Relaxed structures from a DFT study of the aqueous equilibrium [WO2(OH)(H2O)3]⁺ ⇌ [WO2(OH)2(H2O)2] + H⁺

They can include metastable forms and fragments. Learned potentials proposed many of the starting structures.

A dissolved species (7 H, 6 O and 1 W atoms, charge +1, singlet), relaxed in B3LYP-D4 in a continuum of water:
14
pbc="F F F"
W -0.566 0.627 -0.563
O 0.814 -1.111 -0.985
O -1.427 -0.967 0.634
O 0.855 0.626 1.218
O 0.751 1.782 -1.276
O -1.642 1.696 0.258
O -1.392 0.183 -2.011
H 0.475 -1.832 -1.543
H 1.35 -1.521 -0.284
H -0.968 -1.822 0.723
H -1.786 -0.734 1.509
H 1.803 0.48 1.052
H 0.625 0.09 1.996
H 1.109 2.503 -0.73

A dissolved species (7 H, 6 O and 1 W atoms, charge +1, singlet), relaxed in B3LYP-D4 in a continuum of water:
14
pbc="F F F"
W 0.921 -0.076 -0.441
O -0.853 -0.786 -1.472
O -0.212 -1.124 1.232
O 2.016 0.475 1
O -0.61 1.46 0.231
O 1.716 -1.537 -0.899
O 1.307 1.054 -1.686
H -1.705 -0.333 -1.338
H -1.027 -1.744 -1.455
H -0.162 -0.713 2.113
H -1.139 -1.389 1.103
H 2.06 1.42 1.225
H -0.966 2.074 -0.433
H -1.345 1.219 0.82

A dissolved species (7 H, 6 O and 1 W atoms, charge +1, singlet), relaxed in B3LYP-D4 in a continuum of water:
14
pbc="F F F"
W -0.399 -0.847 -0.174
O -0.076 1.088 1.094
O 1.114 0.06 -1.468
O -1.477 0.34 -1.177
O 1.179 -1.327 0.749
O -1.64 -1.254 1.182
O -0.624 -2.262 -1.101
H -0.561 1.905 0.89
H 0.818 1.359 1.363
H 2.036 0.136 -1.169
H 0.903 0.856 -1.988
H -1.374 1.305 -1.223
H 1.86 -0.731 1.101
H -1.758 -0.629 1.919

A dissolved species (5 H, 5 O and 1 W atoms, charge +1, singlet), relaxed in B3LYP-D4 in a continuum of water:
11
pbc="F F F"
W -0.279 -0.783 0.192
O 1.333 0.206 1.222
O -0.077 1.098 -0.835
O 0.679 -2.197 0.01
O -1.579 -1.079 -1.138
O -1.168 -0.916 1.656
H -2.441 -0.628 -1.098
H 1.161 1.064 1.652
H 2.198 0.271 0.775
H -0.487 1.237 -1.708
H 0.66 1.726 -0.727

A dissolved species with 12 outer waters (31 H, 18 O and 1 W atoms, charge +1, singlet), relaxed in B3LYP-D4 in a continuum of water:
50
pbc="F F F"
W -1.686 -0.91 -1.752
O -0.587 0.158 -0.004
O -0.033 0.053 -2.833
O -2.385 0.825 -1.991
O -0.264 -2.175 -1.456
O -2.843 -1.473 -0.44
O -2.36 -1.717 -3.114
H 0.103 0.821 -0.273
H -0.114 -0.424 0.662
H 0.905 -0.163 -2.548
H -0.086 1.029 -2.868
H -1.86 1.666 -2.076
H 0.507 -1.882 -0.948
H -2.907 -1.239 0.574
O 0.999 2.678 2.005
H 1.168 2.429 1.069
H 0.033 2.652 2.092
O -1.297 4.125 0.025
H -0.491 4.4 0.488
H -1.647 3.372 0.559
O -2.281 1.866 1.329
H -1.718 1.235 0.821
H -3.149 1.829 0.898
O 0.841 -1.329 1.674
H 1.548 -1.737 1.123
H 1.296 -0.705 2.299
O 2.695 -2.357 -0.154
H 2.367 -3.206 -0.545
H 3.585 -2.543 0.183
O 1.393 -4.491 -1.291
H 0.65 -3.915 -1.562
H 1.758 -4.836 -2.12
O 2.452 -0.296 -1.951
H 2.633 -1.053 -1.338
H 3.165 -0.298 -2.607
O 1.888 0.492 3.389
H 2.855 0.532 3.435
H 1.614 1.325 2.927
O -3.056 -0.974 2.025
H -2.366 -1.539 2.469
H -2.785 -0.049 2.167
O -1.154 -2.621 2.979
H -0.355 -2.23 2.544
H -0.969 -2.593 3.93
O 1.415 1.901 -0.626
H 1.964 1.22 -1.075
H 0.958 2.386 -1.34
O -0.691 2.876 -2.27
H -0.806 3.47 -3.027
H -0.904 3.417 -1.456

A dissolved species with 12 outer waters (31 H, 18 O and 1 W atoms, charge +1, singlet), relaxed in B3LYP-D4 in a continuum of water:
50
pbc="F F F"
W -0.996 -1.946 0.551
O -0.343 0.051 1.613
O 0.761 -1.501 -0.567
O -1.713 -0.698 -0.661
O 0.3 -2.598 1.776
O -2.437 -1.902 1.751
O -1.369 -3.416 -0.271
H -0.428 0.836 1.012
H 0.577 0.022 1.969
H 1.69 -1.566 -0.212
H 0.765 -0.813 -1.308
H -1.521 0.286 -0.628
H 1.005 -2.036 2.182
H -2.703 -1.048 2.209
O 3.578 0.403 -1.903
H 2.69 0.24 -2.309
H 4.228 0.246 -2.605
O 3.325 -1.341 0.162
H 3.569 -0.728 -0.578
H 3.898 -2.118 0.077
O -2.836 0.499 2.802
H -1.864 0.582 2.742
H -3.068 0.573 3.761
O 2.104 -0.692 2.492
H 2.737 -0.831 1.748
H 2.626 -0.539 3.294
O 0.515 2.857 -2.078
H 0.318 3.51 -2.767
H 1.442 3.039 -1.773
O 0.945 0.155 -2.561
H 0.386 -0.256 -3.272
H 0.665 1.094 -2.47
O 3.095 3.058 -1.253
H 3.184 3.168 -0.294
H 3.364 2.126 -1.433
O -3.379 2.638 1.089
H -3.276 1.922 1.76
H -3.364 3.463 1.597
O -1.121 1.814 -0.207
H -1.894 2.311 0.151
H -0.624 2.358 -0.862
O -3.59 0.672 5.426
H -3.584 1.58 5.767
H -3.01 0.182 6.03
O -1.164 -3.549 -3.124
H -0.446 -4.18 -3.288
H -1.237 -3.505 -2.149
O -0.667 -1.115 -4.306
H -0.304 -1.304 -5.184
H -0.832 -2.001 -3.896

A dissolved species with 12 outer waters (31 H, 18 O and 1 W atoms, charge +1, singlet), relaxed in B3LYP-D4 in a continuum of water:
50
pbc="F F F"
W -1.758 -1.172 1.109
O -0.259 0.615 1.297
O -0.924 -1.117 -0.888
O -2.776 0.268 0.305
O -0.217 -2.191 1.405
O -2.16 -0.78 2.867
O -2.908 -2.41 0.8
H 0.258 0.784 0.494
H 0.396 0.594 2.049
H -0.059 -1.536 -1.027
H -0.928 -0.228 -1.404
H -2.34 1.114 0.114
H 0.738 -1.965 1.177
H -1.688 -0.204 3.575
O 1.845 0.827 -2.232
H 2.006 0.484 -1.339
H 0.862 0.922 -2.289
O 2.665 -3.331 -1.308
H 2.312 -2.803 -2.069
H 3.584 -3.535 -1.541
O -2.995 0.939 -3.823
H -3.593 0.503 -3.164
H -3.418 1.785 -4.033
O 2.699 -1.756 3.519
H 2.711 -1.894 2.544
H 3.63 -1.724 3.787
O 1.828 3.553 -1.353
H 1.987 2.644 -1.69
H 2.506 3.691 -0.673
O -0.863 1.086 -2.177
H -0.95 1.876 -1.584
H -1.612 1.115 -2.831
O 1.639 -1.787 -3.309
H 0.681 -1.915 -3.383
H 1.745 -0.856 -3.008
O -0.979 0.568 4.686
H -1.331 1.468 4.773
H -0.062 0.672 4.327
O 1.399 0.604 3.397
H 2.026 1.34 3.461
H 1.931 -0.231 3.505
O -0.779 3.229 -0.504
H -0.77 2.868 0.396
H 0.17 3.413 -0.712
O 2.288 -1.749 0.805
H 2.499 -2.331 0.021
H 2.484 -0.841 0.528
O -4.378 -0.37 -1.868
H -3.859 -0.147 -1.061
H -5.285 -0.088 -1.673

A dissolved species with 12 outer waters (31 H, 18 O and 1 W atoms, charge +1, singlet), relaxed in B3LYP-D4 in a continuum of water:
50
pbc="F F F"
W -1.477 -1.047 -0.331
O -0.519 0.611 0.866
O 0.25 -0.703 -1.603
O -2.109 0.392 -1.415
O -0.155 -2.008 0.685
O -2.796 -0.954 0.926
O -2.034 -2.397 -1.266
H -0.9 1.528 0.839
H 0.468 0.72 0.836
H 1.194 -0.928 -1.315
H 0.282 0.179 -2.058
H -1.501 1.021 -1.882
H 0.736 -1.664 0.853
H -2.791 -0.516 1.912
O 2.135 0.983 0.662
H 2.456 0.177 0.185
H 2.652 1.039 1.479
O -2.714 -0.119 3.239
H -2.391 0.818 3.316
H -1.967 -0.702 3.525
O 4.453 -0.946 -2.898
H 4.004 -0.852 -3.753
H 5.003 -0.149 -2.823
O -0.107 1.771 -2.53
H -0.014 2.105 -3.435
H 0.348 2.411 -1.923
O 2.674 -1.229 -0.834
H 3.323 -1.127 -1.573
H 2.641 -2.197 -0.613
O -1.358 3.173 0.83
H -2.153 3.117 0.249
H -0.587 3.421 0.277
O 1.059 3.23 -0.588
H 1.69 3.945 -0.766
H 1.572 2.516 -0.142
O -0.76 -1.995 3.524
H -0.559 -2.054 2.567
H 0.085 -1.768 3.941
O 2.385 -3.883 -0.393
H 2.287 -4.128 0.54
H 1.508 -4.083 -0.803
O -0.033 -4.454 -1.6
H 0.065 -4.595 -2.554
H -0.719 -3.76 -1.519
O -1.942 2.477 3.443
H -1.658 2.794 2.555
H -1.168 2.597 4.015
O -3.652 2.53 -0.506
H -3.954 3.003 -1.296
H -3.251 1.7 -0.846

A dissolved species with 12 outer waters (31 H, 18 O and 1 W atoms, charge +1, singlet), relaxed in B3LYP-D4 in a continuum of water:
50
pbc="F F F"
W 2.25 -0.824 -0.518
O 1.089 -2.489 -1.133
O 1.408 -1.562 1.47
O 2.815 0.618 0.531
O 0.181 0.024 -0.453
O 3.617 -1.875 -0.34
O 2.378 -0.181 -2.133
H 0.173 -2.381 -1.488
H 1.205 -3.408 -0.697
H 1.277 -0.835 2.163
H 0.562 -2.036 1.409
H 2.457 1.561 0.463
H 0.058 0.988 -0.753
H -0.424 -0.153 0.309
O -0.093 2.447 -1.32
H 0.271 2.34 -2.233
H -1.068 2.636 -1.404
O 1.212 1.837 -3.635
H 1.646 1.071 -3.195
H 0.671 1.45 -4.34
O -0.899 2.021 2.143
H -1.293 1.153 1.894
H -0.388 2.282 1.36
O 1.058 0.296 3.287
H 1.896 0.75 3.467
H 0.45 0.997 2.96
O 2.848 -3.906 2.162
H 2.548 -4.249 3.017
H 2.449 -3.013 2.09
O 1.969 3.08 0.307
H 1.155 3.004 -0.25
H 1.679 3.472 1.145
O -2.744 2.795 -1.484
H -3.051 1.916 -1.805
H -3.034 2.876 -0.546
O -3.288 3.253 1.207
H -4.036 2.793 1.619
H -2.49 2.878 1.641
O -1.411 -1.647 -1.99
H -1.995 -2.06 -1.334
H -0.988 -0.901 -1.511
O -1.696 -0.508 1.425
H -1.544 -1.181 2.107
H -2.549 -0.73 1.02
O 1.505 -4.775 -0.045
H 0.691 -5.232 0.219
H 1.981 -4.57 0.802
O -3.434 0.361 -2.666
H -2.786 -0.359 -2.521
H -4.289 -0.022 -2.419

A dissolved species with 12 outer waters (31 H, 18 O and 1 W atoms, charge +1, singlet), relaxed in B3LYP-D4 in a continuum of water:
50
pbc="F F F"
W 1.848 1.003 -0.893
O 0.004 0.235 -1.44
O 1.47 -0.384 0.789
O 3.225 1.6 0.25
O 0.441 2.207 0.452
O 2.72 -0.207 -1.79
O 1.699 2.337 -2.008
H -0.829 0.814 -1.544
H -0.29 -0.737 -1.473
H 1.718 -0.1 1.707
H 0.622 -0.909 0.876
H 3.039 2.189 1.037
H -0.047 2.895 -0.058
H -0.231 1.703 0.992
O -0.739 -3.92 2.667
H -1.008 -3.748 3.584
H 0.151 -4.299 2.743
O 0.625 -3.86 -2.691
H 0.46 -4.79 -2.473
H 1.396 -3.594 -2.129
O -0.814 -1.678 1.096
H -0.787 -2.489 1.66
H -1.058 -1.958 0.184
O -1.088 -2.084 -1.586
H -1.801 -1.78 -2.198
H -0.55 -2.779 -2.049
O -2.12 1.636 -1.828
H -2.706 1.62 -1.025
H -1.739 2.542 -1.854
O -3.634 1.474 0.41
H -4.017 2.319 0.691
H -2.896 1.299 1.043
O 2.674 -2.923 -1.131
H 2.726 -1.966 -1.349
H 2.39 -2.942 -0.204
O -1.393 0.857 1.857
H -1.252 -0.106 1.672
H -1.352 0.958 2.82
O 2.405 2.979 2.388
H 2.299 2.147 2.901
H 1.559 3.048 1.906
O -0.548 3.882 -1.508
H -0.587 4.847 -1.578
H 0.296 3.604 -1.923
O 2.063 0.368 3.329
H 2.841 -0.072 3.708
H 1.338 0.173 3.944
O -2.971 -0.763 -3.093
H -2.854 -0.788 -4.055
H -2.701 0.141 -2.827

A dissolved species with 12 outer waters (31 H, 18 O and 1 W atoms, charge +1, singlet), relaxed in B3LYP-D4 in a continuum of water:
50
pbc="F F F"
W 0.881 -1.452 -1.73
O -1.038 -1.887 -1.169
O 1.002 -1.133 0.501
O 2.492 -0.454 -1.747
O -0.07 0.655 -1.493
O 1.481 -3.078 -1.521
O 0.479 -1.364 -3.412
H -1.829 -1.7 -1.821
H -1.433 -1.934 -0.224
H 1.836 -0.658 0.751
H 0.289 -0.684 1.032
H 2.916 -0.118 -0.916
H 0.564 1.426 -1.652
H -0.472 0.815 -0.623
O -2.204 -1.985 1.1
H -1.844 -2.789 1.565
H -1.836 -1.202 1.569
O -1.121 -4.205 2.164
H -0.883 -4.141 3.102
H -0.262 -4.339 1.688
O -3.049 -1.421 -2.618
H -2.905 -0.482 -2.892
H -3.712 -1.399 -1.884
O -0.778 0.141 2.062
H -0.785 1.093 1.794
H -0.479 0.128 2.984
O 2.135 2.868 0.77
H 1.197 2.889 1.065
H 2.581 3.658 1.161
O 1.214 -4.628 0.785
H 1.988 -4.434 1.335
H 1.326 -4.064 -0.014
O -2.205 1.09 -3.279
H -2.715 1.848 -2.954
H -1.441 1.014 -2.665
O -4.564 -1.613 -0.334
H -3.797 -1.741 0.271
H -5.015 -0.819 -0.007
O 3.19 0.402 0.702
H 4.02 0.304 1.191
H 2.883 1.341 0.816
O 1.568 2.663 -1.877
H 1.097 3.46 -2.165
H 1.856 2.85 -0.947
O 3.494 5.024 1.79
H 3.43 5.114 2.754
H 3.184 5.878 1.446
O -0.612 2.751 1.261
H -1.038 2.929 0.406
H -1.014 3.385 1.877

A dissolved species with 12 outer waters (31 H, 18 O and 1 W atoms, charge +1, singlet), relaxed in B3LYP-D4 in a continuum of water:
50
pbc="F F F"
W 1.558 -0.574 0.066
O 0.006 -1.59 -0.918
O 0.389 -1.295 1.796
O 2.47 0.361 1.4
O -0.11 0.932 0.23
O 2.495 -2.041 0.02
O 2.059 0.309 -1.362
H -0.899 -1.223 -1.217
H -0.059 -2.598 -0.857
H 0.286 -0.678 2.583
H -0.481 -1.749 1.668
H 2.556 1.374 1.461
H -0.228 1.573 -0.53
H -1.025 0.626 0.491
O 0.144 0.334 3.868
H -0.675 0.18 4.362
H 0.05 1.237 3.479
O -2.587 0.198 0.867
H -2.554 -0.711 1.244
H -3.069 0.747 1.504
O 1.728 -4.43 1.219
H 1.362 -4.238 2.096
H 2.101 -3.574 0.912
O 0.067 2.68 2.426
H -0.062 2.154 1.606
H -0.678 3.299 2.463
O 0.71 1.079 -3.644
H 1.27 0.723 -2.916
H 1.323 1.429 -4.308
O 2.679 2.944 1.536
H 1.791 3.119 1.916
H 2.588 3.148 0.571
O -0.361 2.719 -1.722
H -1.241 3.092 -1.882
H -0.102 2.249 -2.55
O -2.068 -2.409 1.573
H -2.187 -3.03 0.836
H -2.377 -2.881 2.362
O -1.938 0.428 -4.074
H -2.389 1.277 -4.199
H -0.983 0.656 -3.996
O -2.315 -0.838 -1.7
H -2.255 -0.299 -2.528
H -2.645 -0.254 -0.99
O 2.401 3.148 -1.186
H 2.442 2.178 -1.313
H 1.454 3.336 -1.336
O -0.115 -4.186 -0.775
H 0.465 -4.401 -0.001
H -0.993 -4.53 -0.553
